Relaxed crystal structures

Zr4H5 (P-42m), relaxed in r2SCAN:
{"group": "P-42m", "cell": {"a": 4.639, "c": 4.959}, "sites": [["Zr", "4n", 0.2556, 0.2556, 0.2541], ["H", "1a", 0, 0, 0], ["H", "2e", 0.5, 0, 0], ["H", "2f", 0.5, 0, 0.5]]}

Zr3AuH2 (P42/mmc), relaxed in r2SCAN:
{"group": "P4_2/mmc", "cell": {"a": 5.65, "c": 5.64}, "sites": [["Zr", "2e", 0, 0, 0.25], ["Zr", "4k", 0.2548, 0.5, 0.5], ["Au", "2c", 0, 0.5, 0], ["H", "4j", 0.252, 0, 0]]}

HfZrH (Cmme), relaxed in r2SCAN:
{"group": "Cmme", "cell": {"a": 6.506, "b": 6.528, "c": 4.626}, "sites": [["Zr", "4c", 0, 0, 0], ["Hf", "4f", 0.25, 0.25, 0.5], ["H", "4g", 0, 0.25, 0.2537]]}

ZrTiH2 (Pmmm), relaxed in r2SCAN:
{"group": "Pmmm", "cell": {"a": 3.072, "b": 3.163, "c": 4.742}, "sites": [["Zr", "1e", 0, 0.5, 0], ["Ti", "1d", 0.5, 0, 0.5], ["H", "2q", 0, 0, 0.2685]]}

HfZrH2 (Pmmm), relaxed in r2SCAN:
{"group": "Pmmm", "cell": {"a": 3.237, "b": 3.212, "c": 4.902}, "sites": [["Zr", "1e", 0, 0.5, 0], ["Hf", "1d", 0.5, 0, 0.5], ["H", "2q", 0, 0, 0.2577]]}
